Relaxed surfaces of Li11S16Sb3TaCs (P21)

Miller indices refer to the conventional cell with roughly a = 7.9 Å, b = 6.4 Å, c = 29.7 Å, beta = 94.0°. A slab's termination, or an adsorbate's site, needn't be the most stable one. Unless it was free, the lattice is the bulk crystal's, which may come from another functional.

A (001) slab (2 Cs, 22 Li, 32 S, 6 Sb and 2 Ta atoms), relaxed in r2SCAN+rVV10:
64
Lattice="6.4044 0 0 0 7.8984 0 0 0 44.5321" pbc="T T F"
Cs 0.475 0.183 8.331
S 3.897 4.037 9.57
S 3.749 7.775 9.558
Li 6.058 4.017 10.548
Ta 3.207 5.895 10.707
S 0.942 5.943 10.828
Li 3.325 1.959 10.923
S 0.846 2.042 11.069
S 4.072 5.905 12.834
Li 0.116 5.971 13.128
S 4.143 1.97 13.247
Sb 0.088 1.964 13.267
Li 3.301 4.024 14.213
Li 3.337 7.804 14.203
S 0.882 0.054 14.364
S 0.842 3.904 14.354
S 4.039 4.013 16.554
S 4.045 7.832 16.552
Li 0.073 0.028 16.659
Li 0.069 3.926 16.652
S 0.924 5.926 17.649
Sb 3.271 5.923 17.674
S 0.866 1.978 17.835
Li 3.322 1.973 17.776
Li 0.121 5.925 19.931
S 4.073 5.924 19.874
Sb 0.067 1.976 20.035
S 4.125 1.975 20.07
S 0.847 0.064 21.145
S 0.847 3.887 21.146
Li 3.282 3.981 21.075
Li 3.283 7.867 21.075
S 4.049 4.011 23.386
S 4.05 7.835 23.387
Li 0.081 0.032 23.457
Li 0.08 3.917 23.457
S 0.923 5.924 24.462
Sb 3.269 5.923 24.498
Li 3.323 1.974 24.601
S 0.871 1.974 24.658
S 4.068 5.92 26.697
Li 0.119 5.925 26.756
Sb 0.069 1.976 26.858
S 4.127 1.972 26.883
Li 3.271 3.972 27.88
Li 3.275 7.87 27.873
S 0.843 0.067 27.98
S 0.837 3.886 27.978
S 4.044 3.994 30.178
S 4.084 7.844 30.168
Li 0.135 0.094 30.329
Li 0.099 3.874 30.319
S 0.94 5.929 31.285
Sb 3.29 5.935 31.265
Li 3.318 1.928 31.404
S 0.87 1.994 31.698
S 4.048 5.857 33.463
Li 0.123 5.939 33.609
S 4.144 1.955 33.704
Ta 0.005 2.003 33.825
Li 2.855 3.881 33.984
S 0.547 0.123 34.974
S 0.695 3.861 34.962
Cs 3.677 7.715 36.201

A (11-1) slab (6 Cs, 66 Li, 96 S, 18 Sb and 6 Ta atoms), relaxed in r2SCAN+rVV10 with the first 104 atoms held:
192
Lattice="10.1686 0 0 4.5223 29.8296 0 0 0 32.8908" pbc="T T F"
S 7.577 8.224 12.614
S 9.194 17.4 12.641
S 10.594 27.697 12.668
Li 2.996 1.488 12.837
S 2.486 6.048 12.846
Li 4.584 11.676 12.894
Sb 5.972 21.023 12.854
S 5.514 25.666 12.921
Li 9.607 9.504 13.127
Ta 11.108 18.56 13.125
Li 12.6 28.963 13.13
S 7.571 1.499 13.416
S 10.618 20.754 13.548
S 9.113 11.846 13.555
Li 4.523 4.918 13.712
S 5.482 18.897 13.669
Li 7.517 24.544 13.673
S 7.012 29.097 13.694
S 4.014 9.479 13.789
Li 11.375 12.331 13.803
Li 9.612 2.795 13.979
Li 12.555 22.178 13.972
Li 7.709 18.374 14.214
S 9.111 5.14 14.323
S 5.904 13.273 14.332
S 12.098 24.56 14.254
Li 6.117 8.589 14.549
S 6.988 22.325 14.526
S 4.021 2.722 14.617
Li 9.05 27.975 14.555
Li 1.03 6.217 14.797
S 12.247 17.573 14.827
Li 3.971 25.851 14.822
S 10.745 8.585 15.144
S 13.629 28.201 15.156
Li 6.11 1.799 15.345
Ta 7.674 12.191 15.262
S 5.651 6.348 15.397
Li 9.072 21.262 15.387
S 8.537 25.783 15.451
Sb 2.567 9.739 15.624
Li 3.94 19.089 15.603
Li 5.548 29.273 15.635
S 2.133 12.006 15.94
S 0.565 1.812 15.961
S 3.452 21.446 16.002
Sb 7.627 5.323 16.133
S 7.101 10.158 16.14
Li 10.635 24.889 16.171
S 10.174 29.409 16.24
S 8.476 19.086 16.292
Sb 2.542 2.987 16.419
Li 5.573 22.47 16.536
Cs 3.954 14.938 16.562
S 2.038 5.246 16.765
S 5.096 24.859 16.803
Li 9.069 8.909 16.919
S 8.679 13.489 16.859
S 7.125 3.216 17.02
Sb 12.152 28.384 16.972
S 10.143 22.688 17.073
Li 4.053 6.482 17.227
Sb 7.064 26.048 17.26
Cs 10.284 16.502 17.386
S 3.543 8.836 17.551
S 5.16 18.012 17.578
S 6.56 28.308 17.605
Li 9.131 2.1 17.774
S 8.621 6.66 17.783
Li 10.719 12.287 17.83
Sb 12.107 21.635 17.791
S 11.649 26.278 17.858
Li 5.573 10.116 18.064
Ta 7.075 19.172 18.062
Li 8.567 29.574 18.067
S 3.537 2.11 18.353
S 5.079 12.458 18.492
S 6.585 21.366 18.485
Li 10.658 5.53 18.648
S 11.617 19.508 18.606
Li 13.652 25.155 18.61
S 13.147 29.708 18.631
S 10.149 10.09 18.726
Li 7.341 12.943 18.74
Li 5.578 3.406 18.916
Li 8.521 22.79 18.909
Li 3.675 18.985 19.151
S 8.064 25.171 19.191
S 5.077 5.751 19.26
S 12.039 13.885 19.268
Li 2.083 9.201 19.486
S 13.123 22.937 19.463
Li 5.017 28.586 19.492
S 10.156 3.334 19.554
Li 7.165 6.829 19.734
S 8.214 18.185 19.764
Li 10.106 26.462 19.759
S 6.712 9.196 20.081
S 9.595 28.812 20.093
Ta 3.64 12.802 20.199
Li 2.076 2.411 20.282
S 1.618 6.959 20.334
Li 5.038 21.874 20.324
S 4.504 26.395 20.388
S 2.669 11.27 8.405
S 7.679 8.447 8.851
Li 2.61 9.071 9.228
S 2.684 4.619 9.331
S 9.672 12.61 9.429
S 7.725 2.263 9.557
Li 7.621 4.628 9.724
Li 2.795 2.368 10.004
Li 4.222 12.001 9.962
Ta 11.476 11.624 10.182
S 7.138 27.688 10.206
S 4.351 8.033 10.408
S 9.501 5.801 10.546
Li 9.307 8.137 10.482
S 12.309 25.156 10.519
Li 12.083 27.519 10.542
Li 4.23 5.742 10.729
Sb 6.449 9.078 10.674
Li 9.46 1.404 10.862
S 4.511 1.097 10.995
S 6.156 11.369 11.031
S 7.404 21.016 11.001
Li 7.106 25.493 10.981
S 13.809 28.952 11.045
S 11.102 9.49 11.056
Li 8.666 19.081 11.123
Sb 1.322 4.807 11.212
S 12.288 18.503 11.214
Sb 6.454 2.307 11.509
Li 12.331 20.795 11.476
Cs 7.968 14.274 11.648
S 6.038 4.632 11.739
S 2.572 12.847 11.717
Li 8.626 28.675 11.749
S 8.965 24.226 11.793
S 1.028 2.566 11.922
Sb 5.658 27.94 12.042
S 4.002 22.081 12.091
Li 3.734 24.435 12.137
Li 2.755 8.384 12.192
Sb 10.929 25.379 12.381
Li 7.964 5.898 12.481
Cs 4.063 15.9 12.491
Li 8.842 22.062 12.613
Li 9.944 19.791 20.527
Sb 8.773 10.271 20.651
Li 7.13 0.014 20.758
S 6.725 2.413 20.781
S 8.338 12.573 20.875
S 9.632 22.161 20.86
S 1.633 0.171 21.081
Sb 3.585 5.867 21.13
S 3.223 10.769 21.111
S 4.674 19.569 21.134
Li 6.554 25.543 21.257
Sb 8.68 3.611 21.393
Li 4.859 9.058 21.639
Li 6.162 12.153 21.587
S 11.264 25.455 21.635
S 8.159 5.857 21.711
S 4.717 14.063 21.742
Li 11.704 23.047 21.699
S 3.063 3.767 21.968
S 6.104 23.25 21.977
Sb 8.125 29.003 21.95
Li 10.144 7.124 22.088
S 11.253 18.597 22.159
Sb 13.221 26.64 22.252
Li 5.082 2.589 22.53
S 9.647 9.446 22.574
Cs 6.618 17.198 22.658
Sb 8.142 22.317 22.726
S 12.716 28.873 22.676
Li 10.154 0.442 22.819
S 4.501 7.11 22.825
Ta 3.083 19.517 22.785
S 7.613 26.934 22.88
Cs 12.034 15.448 23.136
S 9.557 2.716 23.316
Li 9.617 25.732 23.378
S 12.736 21.641 23.531
S 4.529 0.512 23.572
S 8.08 20.165 23.564
Li 10.487 20.527 23.69
Li 4.354 23.338 23.684
S 3.93 25.657 24.135
S 9.203 23.579 24.327
S 3.838 18.173 24.387

A (11-1) slab (6 Cs, 66 Li, 96 S, 18 Sb and 6 Ta atoms), relaxed in r2SCAN+rVV10 with the first 104 atoms held:
192
Lattice="10.1686 0 0 4.5223 29.8296 0 0 0 32.8908" pbc="T T F"
S 7.577 8.224 12.614
S 9.194 17.4 12.641
S 10.594 27.697 12.668
Li 2.996 1.488 12.837
S 2.486 6.048 12.846
Li 4.584 11.676 12.894
Sb 5.972 21.023 12.854
S 5.514 25.666 12.921
Li 9.607 9.504 13.127
Ta 11.108 18.56 13.125
Li 12.6 28.963 13.13
S 7.571 1.499 13.416
S 10.618 20.754 13.548
S 9.113 11.846 13.555
Li 4.523 4.918 13.712
S 5.482 18.897 13.669
Li 7.517 24.544 13.673
S 7.012 29.097 13.694
S 4.014 9.479 13.789
Li 11.375 12.331 13.803
Li 9.612 2.795 13.979
Li 12.555 22.178 13.972
Li 7.709 18.374 14.214
S 9.111 5.14 14.323
S 5.904 13.273 14.332
S 12.098 24.56 14.254
Li 6.117 8.589 14.549
S 6.988 22.325 14.526
S 4.021 2.722 14.617
Li 9.05 27.975 14.555
Li 1.03 6.217 14.797
S 12.247 17.573 14.827
Li 3.971 25.851 14.822
S 10.745 8.585 15.144
S 13.629 28.201 15.156
Li 6.11 1.799 15.345
Ta 7.674 12.191 15.262
S 5.651 6.348 15.397
Li 9.072 21.262 15.387
S 8.537 25.783 15.451
Sb 2.567 9.739 15.624
Li 3.94 19.089 15.603
Li 5.548 29.273 15.635
S 2.133 12.006 15.94
S 0.565 1.812 15.961
S 3.452 21.446 16.002
Sb 7.627 5.323 16.133
S 7.101 10.158 16.14
Li 10.635 24.889 16.171
S 10.174 29.409 16.24
S 8.476 19.086 16.292
Sb 2.542 2.987 16.419
Li 5.573 22.47 16.536
Cs 3.954 14.938 16.562
S 2.038 5.246 16.765
S 5.096 24.859 16.803
Li 9.069 8.909 16.919
S 8.679 13.489 16.859
S 7.125 3.216 17.02
Sb 12.152 28.384 16.972
S 10.143 22.688 17.073
Li 4.053 6.482 17.227
Sb 7.064 26.048 17.26
Cs 10.284 16.502 17.386
S 3.543 8.836 17.551
S 5.16 18.012 17.578
S 6.56 28.308 17.605
Li 9.131 2.1 17.774
S 8.621 6.66 17.783
Li 10.719 12.287 17.83
Sb 12.107 21.635 17.791
S 11.649 26.278 17.858
Li 5.573 10.116 18.064
Ta 7.075 19.172 18.062
Li 8.567 29.574 18.067
S 3.537 2.11 18.353
S 5.079 12.458 18.492
S 6.585 21.366 18.485
Li 10.658 5.53 18.648
S 11.617 19.508 18.606
Li 13.652 25.155 18.61
S 13.147 29.708 18.631
S 10.149 10.09 18.726
Li 7.341 12.943 18.74
Li 5.578 3.406 18.916
Li 8.521 22.79 18.909
Li 3.675 18.985 19.151
S 8.064 25.171 19.191
S 5.077 5.751 19.26
S 12.039 13.885 19.268
Li 2.083 9.201 19.486
S 13.123 22.937 19.463
Li 5.017 28.586 19.492
S 10.156 3.334 19.554
Li 7.165 6.829 19.734
S 8.214 18.185 19.764
Li 10.106 26.462 19.759
S 6.712 9.196 20.081
S 9.595 28.812 20.093
Ta 3.64 12.802 20.199
Li 2.076 2.411 20.282
S 1.618 6.959 20.334
Li 5.038 21.874 20.324
S 4.504 26.395 20.388
S 2.67 11.268 8.406
S 7.679 8.441 8.852
Li 2.608 9.069 9.228
S 2.692 4.626 9.329
S 9.673 12.611 9.43
S 7.712 2.301 9.528
Li 7.606 4.661 9.722
Li 2.832 2.378 10.005
Li 4.223 11.999 9.962
Ta 11.477 11.625 10.182
S 7.11 27.716 10.207
S 4.351 8.033 10.409
S 9.507 5.806 10.545
Li 9.309 8.138 10.483
S 12.313 25.163 10.516
Li 12.063 27.533 10.519
Li 9.514 1.412 10.713
Li 4.237 5.74 10.736
Sb 6.449 9.076 10.674
S 4.529 1.093 11
S 6.157 11.368 11.032
S 7.406 21.019 11.003
Li 7.114 25.532 11.002
S 13.759 28.988 11.005
S 11.102 9.493 11.058
Li 8.666 19.083 11.124
Sb 1.326 4.805 11.208
S 12.287 18.502 11.214
Sb 6.473 2.305 11.502
Li 12.329 20.795 11.473
Cs 7.967 14.274 11.646
S 6.041 4.628 11.747
S 2.573 12.848 11.718
S 8.975 24.239 11.798
Li 8.602 28.671 11.762
S 1.024 2.561 11.903
Sb 5.616 27.961 12.042
S 3.999 22.078 12.093
Li 3.759 24.434 12.109
Li 2.755 8.382 12.192
Sb 10.94 25.386 12.381
Li 7.966 5.896 12.479
Cs 4.064 15.901 12.488
Li 8.845 22.07 12.611
Li 9.949 19.785 20.515
Sb 8.774 10.27 20.651
Li 7.135 0.008 20.752
S 6.725 2.408 20.784
S 8.336 12.571 20.876
S 9.626 22.153 20.866
S 1.632 0.173 21.083
Sb 3.584 5.866 21.128
S 3.224 10.768 21.111
S 4.669 19.569 21.138
Li 6.557 25.543 21.249
Sb 8.679 3.609 21.391
Li 4.857 9.058 21.637
Li 6.156 12.137 21.568
S 11.264 25.446 21.634
S 8.157 5.855 21.712
S 4.72 14.059 21.742
Li 11.707 23.039 21.691
Sb 8.124 29.003 21.949
S 3.062 3.767 21.967
S 6.098 23.252 21.982
Li 10.142 7.122 22.087
S 11.246 18.591 22.16
Sb 13.219 26.634 22.25
Li 5.075 2.589 22.529
S 9.648 9.444 22.574
Cs 6.616 17.194 22.655
Sb 8.135 22.318 22.729
S 12.711 28.865 22.675
Li 10.145 0.435 22.817
S 4.501 7.11 22.825
Ta 3.076 19.512 22.787
S 7.61 26.934 22.876
Cs 12.03 15.436 23.129
S 9.559 2.715 23.315
Li 9.616 25.74 23.374
S 12.725 21.634 23.534
S 4.529 0.51 23.573
S 8.069 20.172 23.581
Li 10.479 20.515 23.68
Li 4.343 23.329 23.687
S 3.926 25.648 24.135
S 9.194 23.586 24.328
S 3.833 18.167 24.386

A (103) slab (4 Cs, 44 Li, 64 S, 12 Sb and 4 Ta atoms), relaxed in r2SCAN+rVV10 with the first 70 atoms held:
128
Lattice="6.4044 0 0 0 39.2495 0 0 0 31.2658" pbc="T T F"
S 0.844 27.092 12.608
Li 3.279 27.199 12.634
S 4.044 33.133 12.585
Li 0.106 14.971 12.654
S 4.056 15.159 12.713
Li 0.07 33.122 12.711
S 0.522 9.01 12.888
Cs 0.427 5.342 12.983
S 0.969 2.067 13.33
Ta 3.224 2.183 13.262
Li 0.117 29.348 13.342
S 4.068 29.379 13.311
Li 3.319 23.221 13.439
Ta 0.021 11.136 13.519
S 4.171 11.252 13.451
S 0.865 23.189 13.47
Cs 3.629 7.977 13.799
S 3.724 4.309 13.893
Li 3.272 19.447 14.07
Li 0.077 25.369 14.147
S 0.854 37.409 14.069
Li 3.309 37.598 14.128
S 0.842 19.435 14.196
S 4.046 25.476 14.173
S 4.068 0.615 14.698
S 0.932 15.607 14.831
Li 0.104 0.397 14.871
Sb 3.283 15.61 14.886
Sb 0.066 21.529 14.914
S 4.124 21.502 14.946
Li 3.319 33.56 14.92
S 0.864 33.519 14.95
Li 2.984 12.192 15.218
S 4.067 17.708 15.569
Li 3.281 29.752 15.566
Li 0.075 35.701 15.62
S 4.042 35.822 15.649
S 0.744 11.547 15.654
Li 0.109 17.683 15.729
S 0.844 29.768 15.678
S 0.92 25.927 16.319
Sb 3.267 25.895 16.344
S 0.814 4.539 16.375
Li 3.295 4.591 16.363
Li 0.092 13.914 16.376
S 4.017 13.966 16.364
S 4.123 31.828 16.42
Sb 0.065 31.86 16.394
Li 3.311 0.823 17.009
S 3.946 6.959 17.085
S 0.84 21.933 17.09
Li 3.277 22.053 17.119
S 4.047 27.987 17.061
S 0.865 0.797 17.17
Li 0.078 28.003 17.172
Li 6.186 6.313 17.521
Li 0.117 24.195 17.819
S 4.066 24.236 17.789
Sb 3.269 36.226 17.825
S 0.922 36.252 17.793
Sb 0.081 2.895 17.853
S 4.134 2.898 17.907
Li 3.306 18.108 17.868
S 0.865 17.89 18.041
S 4.044 38.319 18.542
Li 0.106 20.157 18.611
S 0.844 32.278 18.565
Li 3.279 32.385 18.591
S 4.056 20.345 18.67
Li 0.07 38.308 18.668
S 3.87 20.481 8.132
Li 6.187 20.637 8.316
S 0.809 28.233 8.889
Li 3.16 28.481 9.342
S 0.804 24.534 9.671
S 3.994 30.702 9.675
Li 3.182 24.485 9.867
Li 6.349 30.229 9.851
S 0.882 20.702 10.359
Sb 3.264 20.658 10.353
Sb 0.101 26.621 10.416
S 4.135 26.592 10.431
S 0.774 38.553 10.357
Li 3.108 38.862 10.852
S 3.955 1.845 11.132
S 0.758 34.844 11.14
S 4.051 22.728 11.189
Li 0.08 22.818 11.208
Li 3.128 34.895 11.288
Li 6.22 1.154 11.477
S 3.92 18.894 11.724
S 0.916 31.061 11.842
Sb 3.268 31.045 11.862
Sb 0.088 36.934 11.887
S 4.12 36.961 11.92
Li 6.248 19.351 12.016
S 0.833 12.698 12.059
Li 3.195 12.99 12.184
S 0.506 14.155 18.821
Cs 0.399 10.504 18.855
Li 6.334 34.429 18.936
Ta 3.227 7.428 19.22
Li 3.047 28.064 19.24
S 0.955 7.256 19.309
S 3.986 34.599 19.349
Ta 0.041 16.29 19.46
S 4.191 16.472 19.468
S 0.72 28.523 19.529
S 3.671 9.574 19.739
Li 3.143 3.923 19.82
Cs 3.616 13.184 19.778
S 0.821 3.259 20.043
Li 3.277 24.616 20.045
S 0.845 24.687 20.07
Li 0 5.466 20.549
S 4.069 5.942 20.732
S 0.929 20.8 20.825
Sb 3.301 20.822 20.856
S 4.084 26.727 20.901
Sb 0.062 26.76 20.902
Li 3.037 17.354 21.318
Li 6.373 22.917 21.373
S 0.786 16.625 21.586
S 3.994 22.912 21.594
Li 6.317 18.865 21.842
S 3.998 19.22 22.398
Li 2.984 26.784 22.944
S 0.667 26.942 23.123

A (103) slab (6 Cs, 66 Li, 96 S, 18 Sb and 6 Ta atoms), relaxed in r2SCAN+rVV10 with the first 70 atoms held:
192
Lattice="6.4044 0 0 0 39.2495 0 0 0 37.2231" pbc="T T F"
S 4.067 17.708 15.569
Li 3.281 29.752 15.566
Li 0.075 35.701 15.62
S 4.042 35.822 15.649
S 0.744 11.547 15.654
Li 0.109 17.683 15.729
S 0.844 29.768 15.678
S 0.92 25.927 16.319
Sb 3.267 25.895 16.344
S 0.814 4.539 16.375
Li 3.295 4.591 16.363
Li 0.092 13.914 16.376
S 4.017 13.966 16.364
S 4.123 31.828 16.42
Sb 0.065 31.86 16.394
Li 3.311 0.823 17.009
S 3.946 6.959 17.085
S 0.84 21.933 17.09
Li 3.277 22.053 17.119
S 4.047 27.987 17.061
S 0.865 0.797 17.17
Li 0.078 28.003 17.172
Li 6.186 6.313 17.521
Li 0.117 24.195 17.819
S 4.066 24.236 17.789
Sb 3.269 36.226 17.825
S 0.922 36.252 17.793
Sb 0.081 2.895 17.853
S 4.134 2.898 17.907
Li 3.306 18.108 17.868
S 0.865 17.89 18.041
S 4.044 38.319 18.542
Li 0.106 20.157 18.611
S 0.844 32.278 18.565
Li 3.279 32.385 18.591
S 4.056 20.345 18.67
Li 0.07 38.308 18.668
S 0.522 14.197 18.845
Cs 0.427 10.528 18.94
Ta 3.224 7.369 19.219
S 0.969 7.253 19.287
Li 0.117 34.534 19.299
S 4.068 34.565 19.269
S 4.171 16.438 19.408
S 0.865 28.375 19.427
Li 3.319 28.407 19.397
Ta 0.021 16.322 19.477
Cs 3.629 13.163 19.756
S 3.724 9.495 19.851
S 0.854 3.346 20.026
Li 3.272 24.633 20.027
Li 3.309 3.534 20.085
Li 0.077 30.556 20.104
S 4.046 30.662 20.131
S 0.842 24.621 20.154
S 4.068 5.801 20.655
Li 0.104 5.583 20.828
S 0.932 20.793 20.789
Sb 3.283 20.796 20.843
Sb 0.066 26.715 20.871
S 4.124 26.688 20.903
S 0.864 38.705 20.907
Li 3.319 38.746 20.877
Li 2.984 17.378 21.175
S 4.067 22.895 21.526
Li 3.281 34.938 21.524
Li 0.075 1.638 21.577
S 4.042 1.759 21.606
S 0.744 16.733 21.611
S 0.844 34.954 21.635
S 3.89 20.739 8.107
Li 6.212 20.863 8.312
S 0.801 28.228 8.843
Li 3.15 28.494 9.315
S 0.797 24.496 9.62
S 3.994 30.712 9.695
Li 3.185 24.441 9.863
Li 6.345 30.198 9.873
Sb 3.284 20.731 10.336
Sb 0.092 26.59 10.343
S 4.127 26.575 10.35
S 0.795 38.541 10.318
S 0.903 20.713 10.358
Li 3.113 38.897 10.877
S 3.996 1.889 11.148
S 0.778 34.843 11.118
Li 0.076 22.821 11.224
S 4.042 22.757 11.292
Li 3.155 34.852 11.336
Li 6.243 1.146 11.411
S 3.969 18.884 11.582
Sb 3.262 31.017 11.885
S 0.909 31.05 11.864
Sb 0.098 36.932 11.856
S 4.129 36.959 11.891
S 0.86 12.519 11.995
Li 6.306 19.288 11.985
Li 3.19 13.017 12.225
S 0.838 27.062 12.531
Li 3.284 27.12 12.57
S 4.049 15.224 12.683
Li 0.08 33.147 12.686
S 4.047 33.087 12.664
Cs 0.415 5.305 12.937
Li 6.348 14.519 12.94
S 0.469 8.9 13.026
S 0.996 2.035 13.258
Ta 3.252 2.215 13.275
S 4.044 29.318 13.3
Li 0.104 29.306 13.351
Ta 0.025 11.05 13.527
S 4.156 11.222 13.455
S 0.849 23.186 13.489
Li 3.289 23.167 13.561
Cs 3.606 7.966 13.849
S 3.713 4.351 13.923
Li 3.326 19.352 13.894
S 0.85 37.411 14.04
Li 0.081 25.381 14.132
Li 3.316 37.579 14.109
S 0.864 19.44 14.196
S 4.044 25.444 14.179
S 4.073 0.612 14.688
Li 0.116 0.406 14.846
S 0.942 15.614 14.812
Sb 3.303 15.607 14.863
Sb 0.058 21.52 14.926
S 0.858 33.519 14.948
S 4.12 21.387 14.968
Li 3.301 33.562 14.964
Li 3.024 12.104 15.306
Li 0.114 22.87 21.7
S 0.835 9.783 22.331
Li 3.315 9.788 22.292
Li 0.079 19.086 22.3
S 4.008 19.156 22.334
Sb 3.258 31.088 22.289
S 0.917 31.228 22.252
Sb 0.084 37.04 22.366
S 4.132 37.006 22.384
Li 3.329 6.022 22.982
S 3.954 12.119 23.02
S 0.841 27.155 23.039
S 4.068 33.169 23.016
S 0.879 6.063 23.093
Li 3.285 27.225 23.089
Li 0.13 33.28 23.304
Li 6.251 11.656 23.359
Li 0.089 29.438 23.654
S 4.051 29.426 23.728
S 0.941 2.242 23.782
Sb 3.314 2.227 23.803
Sb 0.087 8.149 23.819
S 4.138 8.117 23.859
Li 3.328 23.303 23.855
S 0.878 23.118 24.012
Li 3.152 37.906 24.338
Li 6.38 4.318 24.424
S 0.817 37.388 24.548
S 4.001 4.31 24.553
Li 0.135 25.405 24.604
S 4.07 25.547 24.682
S 0.523 19.374 24.751
Li 6.378 0.359 24.885
Cs 0.444 15.775 24.869
Ta 3.239 12.654 25.14
S 0.963 12.515 25.224
Li 3.104 33.304 25.224
S 4.027 0.614 25.329
Ta 0.064 21.503 25.419
S 4.213 21.682 25.448
S 3.708 14.806 25.619
S 0.773 33.726 25.624
Li 3.148 9.167 25.764
Cs 3.629 18.414 25.758
S 0.845 29.856 25.922
S 0.825 8.506 26.005
Li 3.28 29.808 25.984
Li 6.386 10.721 26.443
S 4.055 11.193 26.688
S 0.945 26.004 26.833
Sb 3.315 26.04 26.863
Sb 0.088 31.882 26.877
S 4.112 31.905 26.861
Li 3.058 22.581 27.292
Li 6.392 28.142 27.315
S 0.815 21.82 27.545
S 4.007 28.138 27.578
Li 6.331 24.06 27.829
S 4.017 24.432 28.399
Li 3.017 31.761 28.908
S 0.695 31.886 29.104
